Relaxed crystal structures

TiGeO2 (P63/mmc), relaxed in r2SCAN+U:
{"group": "P6_3/mmc", "cell": {"a": 2.98, "c": 32.218}, "sites": [["Ti", "4f", "1/3", "2/3", 0.1684], ["Ge", "4f", "1/3", "2/3", 0.5342], ["O", "4e", 0, 0, 0.1385], ["O", "4f", "1/3", "2/3", 0.6979]]}

TiGeO2 (P2/m), relaxed in r2SCAN+U:
{"group": "P2/m", "cell": {"a": 3.831, "b": 3.845, "c": 15.742, "beta": 92.39}, "sites": [["Ti", "2m", 0.2685, 0, 0.075], ["Ti", "2n", 0.2217, 0.5, 0.2226], ["O", "2m", 0.7586, 0, 0.0504], ["O", "2n", 0.2701, 0.5, 0.0986], ["O", "2m", 0.248, 0, 0.2005], ["O", "2n", 0.7657, 0.5, 0.2554], ["Ge", "2n", 0.5698, 0.5, 0.3674], ["Ge", "2m", 0.7431, 0, 0.4524]]}

TiGeO2 (Cmmm), relaxed in r2SCAN+U:
{"group": "Cmmm", "cell": {"a": 3.676, "b": 31.274, "c": 3.84}, "sites": [["Ti", "4i", 0, 0.1358, 0], ["Ti", "4j", 0, 0.2099, 0.5], ["Ge", "4i", 0, 0.4486, 0], ["Ge", "4j", 0, 0.0398, 0.5], ["O", "4i", 0, 0.1962, 0], ["O", "4i", 0, 0.3863, 0], ["O", "4j", 0, 0.1471, 0.5], ["O", "4j", 0, 0.2753, 0.5]]}

TiGeO2 (Pmm2), relaxed in r2SCAN+U:
{"group": "Pmm2", "cell": {"a": 3.839, "b": 3.869, "c": 15.378}, "sites": [["Ti", "1a", 0, 0, 0], ["Ti", "1b", 0, 0.5, 0.151], ["Ti", "1c", 0.5, 0, 0.8457], ["Ti", "1d", 0.5, 0.5, 0.3046], ["Ge", "1a", 0, 0, 0.5083], ["Ge", "1b", 0, 0.5, 0.6017], ["Ge", "1c", 0.5, 0, 0.4135], ["Ge", "1d", 0.5, 0.5, 0.694], ["O", "1a", 0, 0, 0.1292], ["O", "1a", 0, 0, 0.873], ["O", "1b", 0, 0.5, 0.0254], ["O", "1b", 0, 0.5, 0.2843], ["O", "1c", 0.5, 0, 0.7223], ["O", "1c", 0.5, 0, 0.9766], ["O", "1d", 0.5, 0.5, 0.1769], ["O", "1d", 0.5, 0.5, 0.8161]]}

TiGeO2 (Pmma), relaxed in r2SCAN+U:
{"group": "Pmma", "cell": {"a": 3.87, "b": 3.698, "c": 23.57}, "sites": [["Ti", "2e", 0.25, 0, 0.049], ["Ti", "2f", 0.25, 0.5, 0.1543], ["Ti", "2f", 0.25, 0.5, 0.7487], ["O", "2e", 0.25, 0, 0.9667], ["O", "2f", 0.25, 0.5, 0.0689], ["O", "2e", 0.25, 0, 0.1362], ["O", "2f", 0.25, 0.5, 0.8279], ["O", "2f", 0.25, 0.5, 0.2383], ["O", "2e", 0.25, 0, 0.7193], ["Ge", "2e", 0.25, 0, 0.636], ["Ge", "2f", 0.25, 0.5, 0.3913], ["Ge", "2e", 0.25, 0, 0.4681]]}

TiGeO2 (Pmmn), relaxed in r2SCAN+U:
{"group": "Pmmn", "origin": 2, "cell": {"a": 3.289, "b": 3.859, "c": 8.598}, "sites": [["Ti", "2a", 0.25, 0.25, 0.1104], ["Ge", "2b", 0.25, 0.75, 0.5345], ["O", "2b", 0.25, 0.75, 0.0561], ["O", "2b", 0.25, 0.75, 0.744]]}

TiGeO2 (P2/m), relaxed in r2SCAN+U:
{"group": "P2/m", "cell": {"a": 3.836, "b": 3.839, "c": 76.855, "beta": 90.46}, "sites": [["Ti", "2m", 0.2525, 0, 0.0153], ["Ti", "2n", 0.2566, 0.5, 0.046], ["Ti", "2n", 0.7615, 0.5, 0.0767], ["Ti", "2m", 0.7658, 0, 0.1073], ["Ti", "2m", 0.2707, 0, 0.138], ["Ti", "2n", 0.2753, 0.5, 0.1687], ["Ti", "2n", 0.7799, 0.5, 0.1994], ["Ti", "2m", 0.7864, 0, 0.23], ["Ti", "2m", 0.2977, 0, 0.2607], ["Ti", "2n", 0.2318, 0.5, 0.2909], ["O", "2m", 0.7516, 0, 0.0103], ["O", "2n", 0.2531, 0.5, 0.0204], ["O", "2m", 0.2559, 0, 0.041], ["O", "2n", 0.7574, 0.5, 0.051], ["O", "2n", 0.2607, 0.5, 0.0717], ["O", "2m", 0.7622, 0, 0.0817], ["O", "2n", 0.7651, 0.5, 0.1024], ["O", "2m", 0.2666, 0, 0.1124], ["O", "2m", 0.7699, 0, 0.1331], ["O", "2n", 0.2715, 0.5, 0.1431], ["O", "2m", 0.2745, 0, 0.1638], ["O", "2n", 0.7761, 0.5, 0.1738], ["O", "2n", 0.2794, 0.5, 0.1945], ["O", "2m", 0.781, 0, 0.2045], ["O", "2n", 0.7849, 0.5, 0.2251], ["O", "2m", 0.2864, 0, 0.2352], ["O", "2m", 0.7895, 0, 0.2558], ["O", "2n", 0.2939, 0.5, 0.2657], ["O", "2m", 0.261, 0, 0.2866], ["O", "2n", 0.7712, 0.5, 0.2978], ["Ge", "2n", 0.5614, 0.5, 0.3206], ["Ge", "2m", 0.7386, 0, 0.3378], ["Ge", "2m", 0.2404, 0, 0.3571], ["Ge", "2n", 0.2269, 0.5, 0.3762], ["Ge", "2n", 0.7303, 0.5, 0.3952], ["Ge", "2m", 0.7359, 0, 0.4143], ["Ge", "2m", 0.239, 0, 0.4333], ["Ge", "2n", 0.2421, 0.5, 0.4524], ["Ge", "2n", 0.7452, 0.5, 0.4714], ["Ge", "2m", 0.7484, 0, 0.4905]]}

TiGeO2 (P2/m), relaxed in r2SCAN+U:
{"group": "P2/m", "cell": {"a": 7.789, "b": 3.826, "c": 17.01, "beta": 100.29}, "sites": [["Ti", "2m", 0.1564, 0, 0.0644], ["Ti", "2m", 0.6492, 0, 0.0738], ["Ti", "2n", 0.189, 0.5, 0.2014], ["Ti", "2n", 0.7549, 0.5, 0.2171], ["O", "2m", 0.3953, 0, 0.045], ["O", "2m", 0.8925, 0, 0.0504], ["O", "2n", 0.17, 0.5, 0.086], ["O", "2n", 0.6597, 0.5, 0.0991], ["O", "2m", 0.1849, 0, 0.18], ["O", "2m", 0.703, 0, 0.196], ["O", "2n", 0.9822, 0.5, 0.2397], ["O", "2n", 0.3884, 0.5, 0.2705], ["Ge", "2n", 0.4545, 0.5, 0.3798], ["Ge", "2n", 0.7644, 0.5, 0.3769], ["Ge", "2m", 0.3648, 0, 0.448], ["Ge", "2m", 0.8517, 0, 0.464]]}

TiGeO2 (P-1), relaxed in r2SCAN+U:
{"group": "P-1", "cell": {"a": 3.833, "b": 5.464, "c": 34.713, "alpha": 90.94, "beta": 91.53, "gamma": 108.99}, "sites": [["Ti", "2i", 0.004, 0.0976, 0.3608], ["Ti", "2i", 0.0969, 0.1568, 0.5384], ["Ti", "2i", 0.1146, 0.3674, 0.2602], ["Ti", "2i", 0.1977, 0.4103, 0.4377], ["Ti", "2i", 0.2985, 0.664, 0.3371], ["Ti", "2i", 0.4071, 0.9338, 0.2366], ["Ge", "2i", 0.0479, 0.8886, 0.9695], ["Ge", "2i", 0.1213, 0.4182, 0.1622], ["Ge", "2i", 0.2251, 0.2359, 0.9234], ["Ge", "2i", 0.2958, 0.7866, 0.1187], ["Ge", "2i", 0.4331, 0.6006, 0.9694], ["Ge", "2i", 0.4893, 0.1352, 0.1664], ["O", "2i", 0.0066, 0.9527, 0.5842], ["O", "2i", 0.0596, 0.9951, 0.7615], ["O", "2i", 0.0958, 0.3022, 0.3149], ["O", "2i", 0.1076, 0.2066, 0.4832], ["O", "2i", 0.1682, 0.2625, 0.6593], ["O", "2i", 0.2086, 0.4608, 0.3824], ["O", "2i", 0.2082, 0.5744, 0.2122], ["O", "2i", 0.2691, 0.5167, 0.5584], ["O", "2i", 0.3094, 0.7172, 0.2816], ["O", "2i", 0.37, 0.7704, 0.4576], ["O", "2i", 0.4201, 0.708, 0.7439], ["O", "2i", 0.4714, 0.0253, 0.3567]]}
